Relaxed structures from a DFT study of N on O's site in a stack of amorphous SiO2 between Ru(0001) electrodes with 1.1 more O per nm²

They can include metastable forms and reference structures, such as a clean host or a free molecule. Learned potentials proposed many of the starting structures, and made any amorphous part.

A periodic cell (NO73Ru75Si36), relaxed in r2SCAN:
185
Lattice="9.7515 0 0 0.3751 9.7442 0 0.5397 -0.2174 29.5115" pbc="T T T"
Ru 9.439 0.508 0.02
Ru 7.555 2.529 -0.001
Ru 5.695 4.46 0.008
Ru 1.233 5.766 0.014
Ru 6.447 7.021 0.024
Ru 9.078 7.704 0.031
Ru 4.569 8.935 0.021
Ru 7.197 9.62 0.039
Ru 1.934 8.384 0.062
Ru 3.804 0.776 2.029
Ru 6.428 1.431 2.021
Ru 1.934 2.727 2.012
Ru 4.556 3.363 2.023
Ru 7.181 4.021 2.048
Ru 5.317 5.967 2.043
Ru 1.179 0.139 2.068
Ru 9.067 2.067 2.054
Ru 9.809 4.661 2.055
Ru 2.689 5.309 2.077
Ru 7.926 6.621 2.059
Ru 0.775 7.246 2.094
Ru 3.45 7.906 2.083
Ru 6.073 8.562 2.074
Ru 8.698 9.215 2.071
Ru 9.443 0.57 4.199
Ru 2.331 1.22 4.193
Ru 4.949 1.856 4.186
Ru 7.565 2.503 4.202
Ru 0.447 3.156 4.205
Ru 3.072 3.798 4.197
Ru 5.693 4.452 4.201
Ru 8.325 5.102 4.196
Ru 1.193 5.744 4.2
Ru 3.829 6.401 4.203
Ru 6.442 7.047 4.217
Ru 9.074 7.702 4.22
Ru 1.942 8.352 4.199
Ru 4.572 9.012 4.197
Ru 7.191 9.66 4.209
Ru 1.196 0.122 6.338
Ru 3.821 0.775 6.349
Ru 9.072 2.076 6.346
Ru 1.94 2.724 6.347
Ru 7.193 4.02 6.347
Ru 9.818 4.669 6.349
Ru 5.305 5.962 6.346
Ru 7.952 6.597 6.333
Ru 0.843 7.268 6.333
Ru 3.442 7.923 6.35
Ru 6.057 8.573 6.347
Ru 8.703 9.23 6.334
Ru 6.44 1.426 6.372
Ru 4.57 3.366 6.362
Ru 2.695 5.321 6.363
Ru 9.466 0.592 8.389
Ru 2.321 1.22 8.402
Ru 4.939 1.872 8.403
Ru 7.564 2.487 8.401
Ru 0.469 3.151 8.401
Ru 3.06 3.804 8.402
Ru 5.67 4.426 8.405
Ru 8.301 5.085 8.422
Ru 1.236 5.756 8.406
Ru 3.81 6.409 8.403
Ru 6.474 7.105 8.387
Ru 9.055 7.746 8.363
Ru 1.955 8.366 8.403
Ru 4.53 9.006 8.407
Ru 7.218 9.652 8.418
O 7.755 7.905 9.981
O 7.999 5.299 10.335
Si 8.033 6.721 11.14
O 9.504 6.947 11.757
O 6.777 6.806 12.115
O 5.556 9.06 12.729
O 4.265 6.645 12.877
O 1.772 5.715 13.044
O 2.617 0.074 13.098
Si 5.658 7.466 13.086
Si 0.578 6.841 13.182
Si 4.148 0.261 13.612
O 1.211 8.241 13.575
O 4.701 1.809 13.748
Si 3.191 5.877 13.878
O 9.141 6.443 14.215
O 3.861 4.421 14.262
Si 2.538 8.8 14.473
O 6.197 7.231 14.574
O 7.859 4.052 14.672
O 10.026 2.238 14.759
Si 4.199 2.929 14.852
O 4.209 9.169 14.972
N 2.816 6.976 15.143
Si 8.541 5.457 15.311
O 2.838 2.313 15.413
Si 8.971 3.183 15.508
O 1.398 0.027 15.583
Si 1.444 1.618 15.743
O 9.713 4.578 16.042
O 5.29 3.006 16.07
Si 6.221 7.062 16.169
O 7.574 6.179 16.379
O 4.917 6.289 16.747
Si 3.352 6.821 16.738
O 8.438 2.349 16.818
O 6.359 8.48 16.922
O 1.16 2.171 17.271
O 3.312 8.31 17.369
Si 5.589 2.634 17.62
O 6.293 1.181 17.805
O 2.544 5.933 17.895
Si 9.522 2.489 18.048
Si 6.313 9.417 18.224
O 4.158 2.617 18.393
O 6.516 3.718 18.391
O 9.159 3.953 18.688
Si 3.562 8.697 18.893
O 4.909 9.546 19.021
O 9.594 1.477 19.326
Si 7.692 4.389 19.254
O 7.385 5.981 19.277
O 7.293 8.714 19.304
O 2.305 9.551 19.37
Si 2.824 6.011 19.509
Si 3.639 3.042 19.848
O 3.76 7.324 19.753
O 3.507 4.637 19.966
Si 1.211 1.037 20.091
Si 7.635 7.359 20.082
O 2.229 2.309 20.2
O 9.203 7.473 20.371
O 1.631 6.222 20.588
O 7.737 3.847 20.8
O 4.79 2.698 20.967
Si 10.135 6.737 21.444
O 0.795 0.439 21.528
O 6.847 7.225 21.513
O 9.437 5.438 22.131
Si 8.51 4.116 22.177
O 3.597 1.033 22.477
Si 4.659 2.255 22.49
O 10.307 7.836 22.639
O 9.396 2.849 22.711
Si 1.274 9.279 22.843
Si 6.727 7.864 22.978
O 7.774 9.132 23.083
O 5.979 1.624 23.183
O 5.251 8.494 23.196
O 7.356 4.32 23.297
O 2.713 8.72 23.325
O 4.146 3.487 23.429
Si 4.067 9.526 23.487
O 0.516 0.634 24.009
Si 6.94 0.634 24.017
Si 9.502 2.063 24.128
O 6.955 6.754 24.153
Si 7.071 5.199 24.604
O 8.039 1.612 24.656
Si 4.214 4.121 24.906
O 3.807 0.498 24.954
O 3.249 5.394 25.095
O 6.279 -0.18 25.252
O 10.096 3.087 25.26
O 5.707 4.617 25.276
O 8.232 4.98 25.713
O 3.656 2.987 25.974
Si 9.613 4.314 26.231
Si 3.826 1.425 26.254
O 0.937 5.539 26.254
O 2.693 7.656 26.32
Si 2.475 6.026 26.365
Si 6.334 9.533 26.808
O 5.268 1.286 27.087
O 2.727 0.616 27.192
O 5.04 8.555 27.235
Si 3.328 8.669 27.444
O 7.669 9.176 27.581
O 9.431 3.727 27.757
O 3.063 5.457 27.796
Ru 2.805 0.989 29.48
Ru 5.45 1.658 29.455
Ru 0.921 2.961 29.482
Ru 3.609 3.619 29.494
Ru 8.857 4.859 29.485
Ru 4.306 6.137 29.501

A periodic cell (NO73Ru75Si36, net moment 0.3 μB), relaxed in r2SCAN:
185
Lattice="9.7515 0 0 0.3751 9.7442 0 0.5397 -0.2174 29.5115" pbc="T T T"
Ru 9.446 0.513 0.034
Ru 7.56 2.53 0.015
Ru 3.078 3.839 -0.002
Ru 5.703 4.464 0.022
Ru 1.241 5.77 0.025
Ru 3.774 6.356 -0.002
Ru 6.456 7.025 0.036
Ru 9.085 7.709 0.043
Ru 4.578 8.94 0.033
Ru 1.942 8.388 0.073
Ru 7.205 9.625 0.052
Ru 3.812 0.778 2.043
Ru 6.436 1.434 2.036
Ru 1.94 2.73 2.025
Ru 4.564 3.367 2.038
Ru 1.187 0.142 2.082
Ru 9.074 2.07 2.067
Ru 7.189 4.025 2.061
Ru 9.817 4.665 2.067
Ru 2.696 5.314 2.09
Ru 5.324 5.971 2.055
Ru 7.934 6.624 2.071
Ru 0.783 7.249 2.106
Ru 3.458 7.908 2.096
Ru 6.08 8.565 2.087
Ru 8.706 9.217 2.084
Ru 9.449 0.572 4.213
Ru 2.338 1.222 4.206
Ru 4.956 1.859 4.199
Ru 7.573 2.505 4.216
Ru 0.455 3.158 4.218
Ru 3.079 3.801 4.21
Ru 5.701 4.455 4.214
Ru 8.333 5.105 4.21
Ru 1.201 5.747 4.215
Ru 3.838 6.404 4.216
Ru 6.451 7.049 4.231
Ru 9.082 7.704 4.233
Ru 1.949 8.353 4.213
Ru 4.581 9.014 4.212
Ru 7.199 9.662 4.222
Ru 7.959 6.601 6.35
Ru 0.847 7.272 6.349
Ru 1.204 0.124 6.351
Ru 3.828 0.776 6.36
Ru 6.448 1.426 6.385
Ru 9.08 2.077 6.358
Ru 1.949 2.725 6.36
Ru 4.578 3.37 6.372
Ru 7.199 4.023 6.356
Ru 9.826 4.671 6.362
Ru 2.704 5.323 6.376
Ru 5.315 5.966 6.361
Ru 3.45 7.925 6.361
Ru 6.066 8.572 6.36
Ru 8.712 9.229 6.351
Ru 9.472 0.591 8.404
Ru 2.33 1.22 8.417
Ru 4.947 1.874 8.415
Ru 7.568 2.487 8.412
Ru 0.482 3.148 8.414
Ru 3.069 3.807 8.415
Ru 5.678 4.428 8.418
Ru 8.313 5.078 8.43
Ru 1.249 5.757 8.419
Ru 3.817 6.413 8.417
Ru 6.488 7.102 8.412
Ru 9.058 7.742 8.39
Ru 1.964 8.369 8.416
Ru 4.54 9.006 8.419
Ru 7.219 9.666 8.424
O 7.782 7.821 10.042
O 8.077 5.208 10.368
Si 8.079 6.624 11.167
O 9.547 6.865 11.809
O 6.847 6.675 12.189
O 5.498 8.892 12.608
O 2.685 0.506 12.855
O 4.278 6.472 12.877
O 1.815 5.584 13.004
Si 5.645 7.311 13.065
Si 0.723 6.783 13.154
O 1.493 8.19 13.348
Si 4.2 0.188 13.454
Si 3.272 5.552 13.826
O 4.963 1.556 13.867
O 4.034 4.079 13.864
Si 2.39 9.299 14.066
O 9.384 6.7 14.351
O 6.116 7.229 14.591
O 0.409 2.692 14.713
O 7.951 4.392 14.718
O 3.909 8.999 14.655
Si 4.369 2.793 14.785
O 1.197 0.328 15.227
N 2.91 6.153 15.308
O 2.989 2.243 15.397
Si 8.66 5.759 15.417
Si 9.032 3.481 15.545
Si 1.469 1.873 15.653
O 5.378 3.033 16.045
O 9.735 4.827 16.217
Si 6.222 7.195 16.191
O 7.685 6.526 16.43
O 8.507 2.49 16.744
Si 3.393 6.519 16.82
O 6.267 8.708 16.753
O 5.052 6.355 16.923
O 1.21 2.278 17.216
O 3.131 8.082 17.264
Si 5.625 2.732 17.626
O 6.293 1.274 17.894
Si 9.563 2.56 18.015
O 2.653 5.701 18.056
Si 6.224 9.497 18.155
O 6.593 3.808 18.333
O 4.194 2.822 18.39
O 9.214 3.987 18.726
Si 3.45 8.631 18.738
O 4.741 9.581 18.781
O 9.613 1.495 19.24
O 7.133 8.696 19.227
O 2.201 9.511 19.203
Si 7.739 4.429 19.265
O 7.438 6.012 19.291
Si 2.846 5.988 19.643
O 3.735 7.357 19.734
Si 3.661 3.071 19.885
Si 1.222 1.01 20.004
O 2.272 2.254 20.118
Si 7.593 7.414 20.069
O 3.485 4.638 20.241
O 9.156 7.608 20.373
O 1.59 6.305 20.614
O 7.722 3.853 20.793
O 4.822 2.633 20.957
Si 10.075 6.826 21.437
O 0.832 0.424 21.451
O 6.806 7.268 21.496
O 9.357 5.52 22.088
Si 8.487 4.16 22.17
O 3.583 1.056 22.505
Si 4.664 2.26 22.502
O 10.267 7.898 22.647
O 9.41 2.918 22.696
Si 1.283 9.32 22.809
Si 6.71 7.885 22.976
O 7.76 9.149 23.074
O 5.975 1.636 23.209
O 5.237 8.508 23.205
O 7.337 4.335 23.293
O 2.703 8.731 23.306
O 4.156 3.517 23.41
Si 4.053 9.538 23.502
O 0.548 0.705 23.945
Si 6.949 0.646 24.026
Si 9.514 2.115 24.107
O 6.948 6.768 24.138
O 8.063 1.627 24.632
Si 7.061 5.216 24.604
Si 4.208 4.135 24.899
O 3.802 0.487 24.973
O 3.24 5.403 25.093
O 10.099 3.127 25.248
O 6.298 -0.166 25.263
O 5.7 4.634 25.276
O 8.229 5.002 25.704
O 3.654 2.989 25.951
Si 9.614 4.345 26.234
O 0.931 5.575 26.249
Si 3.827 1.433 26.262
O 2.709 7.672 26.322
Si 2.475 6.044 26.368
Si 5.968 -0.194 26.82
O 5.272 1.303 27.087
O 2.733 0.627 27.207
O 5.052 8.569 27.244
Si 3.339 8.677 27.457
O 7.68 9.202 27.59
O 9.438 3.752 27.753
O 3.059 5.467 27.796
Ru 2.813 0.993 29.494
Ru 5.458 1.664 29.471
Ru 0.93 2.966 29.494
Ru 8.864 4.863 29.495

A periodic cell (NO73Ru75Si36, net moment 1.9 μB), relaxed in HSE06:
185
Lattice="9.7515 0 0 0.3751 9.7442 0 0.5397 -0.2174 29.5115" pbc="T T T"
Ru 2.277 1.192 0.017
Ru 7.572 2.544 0.05
Ru 0.381 3.197 0.023
Ru 3.074 3.852 0.04
Ru 8.331 5.046 0.027
Ru 3.74 6.35 0.044
Ru 9.455 0.504 0.062
Ru 5.698 4.458 0.054
Ru 1.258 5.753 0.069
Ru 6.474 7.041 0.068
Ru 9.067 7.713 0.072
Ru 1.96 8.377 0.128
Ru 4.575 8.93 0.068
Ru 7.201 9.616 0.092
Ru 3.816 0.767 2.05
Ru 6.437 1.434 2.04
Ru 1.938 2.726 2.032
Ru 4.568 3.364 2.045
Ru 1.184 0.14 2.105
Ru 9.076 2.06 2.079
Ru 7.18 4.024 2.072
Ru 9.811 4.664 2.076
Ru 2.693 5.309 2.101
Ru 5.324 5.964 2.063
Ru 7.94 6.613 2.084
Ru 0.779 7.243 2.123
Ru 3.464 7.905 2.117
Ru 6.08 8.562 2.098
Ru 8.707 9.215 2.089
Ru 9.446 0.574 4.197
Ru 2.346 1.222 4.189
Ru 4.958 1.858 4.178
Ru 7.576 2.498 4.204
Ru 0.454 3.152 4.203
Ru 3.078 3.797 4.191
Ru 5.695 4.456 4.2
Ru 8.33 5.101 4.206
Ru 1.198 5.748 4.206
Ru 3.843 6.392 4.201
Ru 6.449 7.046 4.21
Ru 9.091 7.694 4.216
Ru 1.944 8.343 4.199
Ru 4.586 9.015 4.192
Ru 7.197 9.664 4.206
Ru 1.201 0.119 6.308
Ru 3.836 0.764 6.312
Ru 9.081 2.075 6.314
Ru 1.943 2.728 6.308
Ru 4.577 3.366 6.33
Ru 7.197 4.015 6.316
Ru 9.818 4.662 6.332
Ru 2.701 5.315 6.338
Ru 5.318 5.964 6.326
Ru 7.962 6.596 6.302
Ru 0.844 7.271 6.312
Ru 3.454 7.928 6.321
Ru 6.057 8.573 6.305
Ru 8.719 9.227 6.305
Ru 6.441 1.429 6.352
Ru 9.478 0.568 8.335
Ru 2.327 1.209 8.337
Ru 4.953 1.878 8.349
Ru 3.06 3.819 8.34
Ru 3.788 6.395 8.343
Ru 6.528 7.109 8.334
Ru 9.028 7.739 8.313
Ru 1.987 8.372 8.348
Ru 7.234 9.643 8.347
Ru 7.57 2.487 8.357
Ru 0.499 3.158 8.352
Ru 5.668 4.423 8.363
Ru 8.307 5.08 8.386
Ru 1.254 5.733 8.354
Ru 4.535 9.002 8.355
O 7.79 7.829 9.963
O 8.077 5.234 10.305
Si 8.082 6.645 11.113
O 9.544 6.873 11.768
O 6.845 6.726 12.126
O 5.476 8.922 12.579
O 2.665 0.515 12.832
O 1.841 5.61 12.946
O 4.304 6.477 12.866
Si 5.652 7.342 13.032
Si 0.726 6.783 13.115
O 1.463 8.207 13.315
Si 4.178 0.207 13.436
Si 3.274 5.58 13.819
O 4.933 1.573 13.863
O 4.03 4.102 13.885
Si 2.368 9.303 14.037
O 9.387 6.658 14.303
O 6.148 7.287 14.55
O 3.887 9.01 14.624
O 10.119 2.675 14.705
O 7.933 4.379 14.714
Si 4.345 2.804 14.793
O 1.18 0.327 15.203
N 2.872 6.197 15.277
O 2.954 2.256 15.374
Si 8.658 5.747 15.388
Si 9.004 3.469 15.546
Si 1.44 1.869 15.635
O 5.34 3.015 16.071
Si 6.237 7.223 16.15
O 9.712 4.813 16.206
O 7.689 6.535 16.387
O 6.304 8.724 16.739
O 8.488 2.484 16.75
Si 3.393 6.541 16.777
O 5.055 6.397 16.867
O 1.187 2.271 17.197
O 3.113 8.09 17.256
Si 5.617 2.721 17.648
O 6.296 1.27 17.91
Si 9.553 2.555 18.012
O 2.691 5.699 18.025
Si 6.234 9.489 18.149
O 4.203 2.801 18.435
O 6.583 3.798 18.358
O 9.197 3.978 18.726
Si 3.448 8.63 18.725
O 4.749 9.563 18.759
O 9.626 1.498 19.243
O 7.125 8.682 19.23
O 2.218 9.526 19.206
Si 7.732 4.419 19.284
O 7.423 6 19.328
Si 2.848 5.989 19.611
O 3.725 7.36 19.722
Si 3.659 3.076 19.918
Si 1.232 1.016 20.009
O 2.271 2.263 20.142
Si 7.577 7.411 20.087
O 3.479 4.647 20.237
O 9.138 7.605 20.386
O 1.574 6.301 20.561
O 7.743 3.849 20.815
O 4.798 2.647 21.016
Si 10.087 6.824 21.42
O 0.855 0.428 21.459
O 6.793 7.297 21.52
O 9.384 5.521 22.09
Si 8.508 4.17 22.187
O 3.573 1.073 22.587
Si 4.658 2.268 22.557
O 10.301 7.898 22.623
O 9.422 2.933 22.734
Si 1.294 9.326 22.815
Si 6.701 7.892 23.007
O 7.753 9.147 23.132
O 5.966 1.631 23.257
O 7.363 4.357 23.312
O 5.235 8.522 23.259
O 2.702 8.747 23.359
O 4.167 3.525 23.469
Si 4.052 9.547 23.567
O 0.531 0.703 23.948
Si 6.942 0.646 24.075
Si 9.511 2.115 24.133
O 6.942 6.771 24.163
Si 7.082 5.224 24.627
O 8.061 1.63 24.658
Si 4.239 4.13 24.957
O 3.804 0.472 25.051
O 3.274 5.394 25.172
O 6.301 -0.145 25.331
O 10.091 3.112 25.293
O 5.733 4.628 25.311
O 8.253 5.018 25.726
O 3.7 2.976 26.01
Si 3.846 1.422 26.334
Si 9.62 4.339 26.272
O 0.955 5.551 26.298
Si 2.491 6.033 26.433
O 2.722 7.659 26.387
Si 6.353 9.539 26.887
O 5.284 1.29 27.175
O 2.751 0.624 27.285
O 5.056 8.567 27.324
Si 3.34 8.666 27.523
O 7.683 9.152 27.646
O 9.43 3.757 27.796
O 3.068 5.459 27.864
Ru 5.455 1.647 29.502

A periodic cell (NO73Ru75Si36, net moment 2.3 μB), relaxed in HSE06:
185
Lattice="9.7515 0 0 0.3751 9.7442 0 0.5397 -0.2174 29.5115" pbc="T T T"
Ru 2.275 1.194 0.005
Ru 7.574 2.551 0.036
Ru 0.378 3.2 0.014
Ru 3.072 3.857 0.026
Ru 5.697 4.461 0.042
Ru 8.33 5.049 0.019
Ru 3.739 6.355 0.036
Ru 9.453 0.507 0.051
Ru 1.255 5.758 0.06
Ru 6.473 7.046 0.057
Ru 9.067 7.717 0.062
Ru 1.956 8.381 0.119
Ru 4.571 8.932 0.058
Ru 7.198 9.618 0.079
Ru 3.815 0.772 2.037
Ru 6.435 1.438 2.026
Ru 1.938 2.73 2.02
Ru 4.567 3.367 2.031
Ru 1.182 0.145 2.095
Ru 9.075 2.065 2.069
Ru 7.178 4.028 2.062
Ru 9.81 4.667 2.066
Ru 2.692 5.312 2.091
Ru 5.323 5.968 2.052
Ru 7.937 6.617 2.074
Ru 0.777 7.247 2.112
Ru 3.461 7.909 2.106
Ru 6.079 8.566 2.086
Ru 8.705 9.22 2.077
Ru 9.446 0.579 4.185
Ru 2.345 1.226 4.177
Ru 4.957 1.862 4.166
Ru 7.573 2.503 4.193
Ru 0.453 3.157 4.192
Ru 3.077 3.802 4.179
Ru 5.693 4.46 4.189
Ru 8.329 5.104 4.194
Ru 1.197 5.753 4.194
Ru 3.842 6.396 4.189
Ru 6.445 7.05 4.198
Ru 9.09 7.699 4.204
Ru 1.942 8.35 4.188
Ru 4.583 9.021 4.179
Ru 7.195 9.671 4.193
Ru 1.2 0.125 6.3
Ru 3.836 0.77 6.301
Ru 6.439 1.433 6.342
Ru 9.079 2.081 6.305
Ru 1.942 2.733 6.298
Ru 4.574 3.369 6.322
Ru 7.198 4.02 6.307
Ru 9.818 4.667 6.32
Ru 2.7 5.32 6.327
Ru 5.313 5.967 6.312
Ru 7.961 6.6 6.284
Ru 0.845 7.273 6.3
Ru 3.454 7.933 6.311
Ru 6.054 8.582 6.294
Ru 8.717 9.236 6.29
Ru 9.479 0.577 8.323
Ru 2.325 1.218 8.326
Ru 4.951 1.887 8.341
Ru 7.572 2.495 8.348
Ru 0.491 3.165 8.342
Ru 3.057 3.82 8.329
Ru 1.251 5.743 8.344
Ru 3.788 6.402 8.331
Ru 6.519 7.12 8.308
Ru 9.028 7.747 8.289
Ru 1.984 8.375 8.337
Ru 4.532 9.004 8.345
Ru 7.238 9.636 8.341
Ru 5.668 4.426 8.351
Ru 8.302 5.092 8.379
O 7.765 7.907 9.909
O 8.003 5.315 10.272
Si 8.029 6.731 11.086
O 9.49 6.946 11.727
O 6.765 6.837 12.047
O 5.532 9.069 12.702
O 4.278 6.629 12.86
O 1.781 5.719 12.997
Si 5.656 7.475 13.047
O 2.601 0.066 13.08
Si 0.575 6.83 13.148
O 1.196 8.232 13.545
Si 4.127 0.258 13.6
O 4.68 1.804 13.756
Si 3.187 5.874 13.853
O 9.153 6.401 14.18
O 3.845 4.416 14.254
Si 2.522 8.787 14.447
O 6.223 7.253 14.525
O 7.84 4.044 14.676
O 9.988 2.227 14.753
Si 4.172 2.925 14.854
O 4.189 9.154 14.947
N 2.798 6.969 15.113
Si 8.535 5.449 15.293
O 2.799 2.315 15.389
Si 8.946 3.173 15.514
O 1.378 0.019 15.55
Si 1.415 1.606 15.721
O 9.687 4.566 16.044
O 5.241 2.998 16.093
Si 6.23 7.092 16.12
O 7.574 6.202 16.342
O 4.922 6.331 16.7
Si 3.347 6.821 16.701
O 8.421 2.338 16.823
O 6.377 8.507 16.875
O 1.136 2.15 17.252
O 3.26 8.298 17.35
Si 5.574 2.631 17.638
O 6.281 1.181 17.814
O 2.571 5.905 17.861
Si 9.51 2.47 18.045
Si 6.304 9.409 18.197
O 4.162 2.613 18.439
O 6.509 3.71 18.408
O 9.146 3.928 18.696
Si 3.542 8.682 18.867
O 4.891 9.523 18.971
O 9.599 1.462 19.324
Si 7.689 4.369 19.276
O 7.384 5.959 19.318
O 7.257 8.684 19.284
O 2.304 9.543 19.374
Si 2.812 6.002 19.476
O 3.748 7.31 19.724
Si 3.625 3.042 19.882
O 3.47 4.634 19.98
Si 1.211 1.025 20.095
Si 7.604 7.355 20.098
O 2.221 2.296 20.215
O 9.165 7.498 20.4
O 1.594 6.243 20.52
O 7.75 3.828 20.822
O 4.755 2.708 21.023
Si 10.131 6.746 21.426
O 0.808 0.434 21.538
O 6.809 7.255 21.529
O 9.455 5.439 22.115
Si 8.527 4.121 22.191
Si 4.644 2.262 22.545
O 3.577 1.049 22.559
O 10.336 7.832 22.625
O 9.411 2.866 22.747
Si 1.278 9.282 22.856
Si 6.706 7.87 23.004
O 7.756 9.129 23.132
O 5.962 1.616 23.227
O 7.383 4.341 23.315
O 5.239 8.507 23.252
O 2.705 8.735 23.384
O 4.152 3.496 23.487
Si 4.057 9.536 23.557
O 0.494 0.634 24.014
Si 6.927 0.632 24.062
Si 9.495 2.065 24.154
O 6.944 6.755 24.17
Si 7.09 5.207 24.625
O 8.031 1.616 24.674
O 3.807 0.486 25.033
Si 4.241 4.118 24.964
O 3.284 5.39 25.172
O 6.282 -0.162 25.318
O 10.081 3.075 25.304
O 5.74 4.609 25.307
O 8.254 5.001 25.733
O 3.699 2.978 26.031
Si 3.845 1.418 26.328
Si 9.618 4.313 26.269
O 0.96 5.519 26.297
Si 2.489 6.022 26.426
O 2.708 7.649 26.383
Si 6.345 9.525 26.875
O 5.283 1.278 27.171
O 2.747 0.617 27.274
O 5.046 8.557 27.317
Si 3.33 8.66 27.512
O 7.672 9.132 27.637
O 9.423 3.738 27.8
O 3.068 5.457 27.862
Ru 5.452 1.648 29.488

A periodic cell (NO73Ru75Si36, net moment 1.6 μB), relaxed in HSE06:
185
Lattice="9.7515 0 0 0.3751 9.7442 0 0.5397 -0.2174 29.5115" pbc="T T T"
Ru 2.278 1.193 0.016
Ru 7.573 2.544 0.05
Ru 0.381 3.197 0.022
Ru 3.076 3.852 0.039
Ru 8.331 5.046 0.026
Ru 3.741 6.35 0.043
Ru 9.456 0.505 0.061
Ru 5.699 4.458 0.054
Ru 1.257 5.755 0.068
Ru 6.475 7.042 0.068
Ru 9.068 7.713 0.071
Ru 1.96 8.378 0.128
Ru 4.576 8.931 0.067
Ru 7.201 9.616 0.091
Ru 3.817 0.767 2.05
Ru 6.438 1.434 2.04
Ru 1.938 2.727 2.031
Ru 4.568 3.364 2.043
Ru 1.184 0.14 2.104
Ru 9.077 2.061 2.078
Ru 7.18 4.025 2.072
Ru 9.812 4.665 2.075
Ru 2.694 5.31 2.1
Ru 5.324 5.964 2.062
Ru 7.94 6.613 2.083
Ru 0.779 7.244 2.121
Ru 3.465 7.905 2.116
Ru 6.081 8.562 2.097
Ru 8.708 9.215 2.088
Ru 9.447 0.574 4.197
Ru 2.346 1.223 4.188
Ru 4.959 1.859 4.178
Ru 7.577 2.499 4.203
Ru 0.456 3.153 4.203
Ru 3.079 3.798 4.191
Ru 5.696 4.456 4.2
Ru 8.331 5.102 4.204
Ru 1.199 5.748 4.205
Ru 3.843 6.393 4.2
Ru 6.449 7.046 4.21
Ru 9.091 7.695 4.216
Ru 1.945 8.344 4.199
Ru 4.587 9.014 4.192
Ru 7.198 9.665 4.205
Ru 1.202 0.12 6.307
Ru 3.837 0.765 6.309
Ru 9.081 2.076 6.313
Ru 1.943 2.728 6.309
Ru 4.577 3.366 6.33
Ru 7.198 4.015 6.316
Ru 9.819 4.663 6.331
Ru 2.704 5.317 6.338
Ru 5.318 5.966 6.326
Ru 7.962 6.596 6.302
Ru 0.845 7.272 6.312
Ru 3.453 7.928 6.319
Ru 6.057 8.573 6.306
Ru 8.719 9.228 6.305
Ru 6.442 1.43 6.351
Ru 9.482 0.567 8.335
Ru 2.329 1.212 8.337
Ru 4.954 1.88 8.349
Ru 3.06 3.818 8.341
Ru 3.795 6.392 8.344
Ru 6.527 7.111 8.334
Ru 9.03 7.741 8.314
Ru 1.982 8.374 8.349
Ru 7.232 9.644 8.347
Ru 7.571 2.489 8.356
Ru 0.497 3.159 8.351
Ru 5.666 4.423 8.361
Ru 8.307 5.08 8.384
Ru 1.254 5.734 8.353
Ru 4.536 9.001 8.355
O 7.788 7.83 9.962
O 8.078 5.234 10.302
Si 8.08 6.645 11.111
O 9.541 6.873 11.767
O 6.84 6.723 12.12
O 5.479 8.921 12.581
O 2.666 0.513 12.831
O 1.837 5.608 12.945
O 4.298 6.479 12.861
Si 5.649 7.34 13.03
Si 0.723 6.782 13.114
O 1.463 8.206 13.312
Si 4.178 0.207 13.435
Si 3.272 5.582 13.816
O 4.933 1.575 13.861
O 4.03 4.106 13.887
Si 2.369 9.301 14.036
O 9.384 6.66 14.302
O 6.145 7.274 14.547
O 3.888 9.01 14.624
O 10.117 2.673 14.702
O 7.931 4.38 14.712
Si 4.344 2.805 14.792
O 1.181 0.325 15.201
N 2.869 6.203 15.274
O 2.952 2.257 15.369
Si 8.657 5.747 15.387
Si 9.004 3.469 15.543
Si 1.439 1.867 15.632
O 5.338 3.016 16.07
Si 6.235 7.22 16.147
O 9.712 4.812 16.203
O 7.688 6.534 16.387
O 8.488 2.484 16.748
O 6.3 8.723 16.731
Si 3.392 6.54 16.775
O 5.054 6.395 16.867
O 1.186 2.27 17.194
O 3.111 8.089 17.255
Si 5.616 2.719 17.646
O 6.295 1.268 17.905
Si 9.553 2.555 18.009
O 2.69 5.697 18.021
Si 6.233 9.486 18.142
O 4.202 2.798 18.435
O 6.582 3.796 18.358
O 9.197 3.977 18.723
Si 3.446 8.629 18.723
O 4.749 9.559 18.756
O 9.626 1.499 19.241
O 7.125 8.677 19.22
O 2.217 9.527 19.204
Si 7.732 4.416 19.283
O 7.423 5.997 19.329
Si 2.845 5.987 19.607
O 3.721 7.359 19.721
Si 3.658 3.076 19.917
Si 1.231 1.017 20.007
O 2.27 2.263 20.142
Si 7.576 7.41 20.084
O 3.479 4.646 20.234
O 9.136 7.608 20.386
O 1.569 6.297 20.555
O 7.744 3.844 20.813
O 4.797 2.648 21.016
Si 10.085 6.823 21.417
O 0.856 0.428 21.457
O 6.789 7.301 21.516
O 9.379 5.522 22.087
Si 8.508 4.168 22.185
O 3.573 1.073 22.586
Si 4.657 2.268 22.557
O 10.303 7.896 22.62
O 9.423 2.934 22.733
Si 1.294 9.325 22.813
Si 6.7 7.892 23.004
O 7.752 9.147 23.13
O 5.964 1.631 23.257
O 7.362 4.355 23.31
O 5.234 8.522 23.261
O 2.701 8.747 23.36
O 4.166 3.525 23.468
Si 4.051 9.547 23.568
O 0.529 0.702 23.947
Si 6.942 0.646 24.074
Si 9.511 2.115 24.132
O 6.943 6.769 24.158
Si 7.082 5.223 24.624
O 8.061 1.631 24.656
Si 4.238 4.13 24.956
O 3.804 0.472 25.051
O 3.274 5.395 25.172
O 6.301 -0.145 25.33
O 10.091 3.111 25.292
O 5.733 4.629 25.309
O 8.253 5.017 25.723
O 3.701 2.976 26.009
Si 3.846 1.422 26.334
Si 9.62 4.339 26.27
O 0.954 5.552 26.294
Si 2.489 6.035 26.43
O 2.721 7.66 26.384
Si 6.353 9.539 26.887
O 5.284 1.29 27.174
O 2.75 0.625 27.285
O 5.056 8.567 27.323
Si 3.339 8.666 27.522
O 7.683 9.153 27.646
O 9.43 3.758 27.795
O 3.064 5.462 27.863
Ru 5.456 1.648 29.502
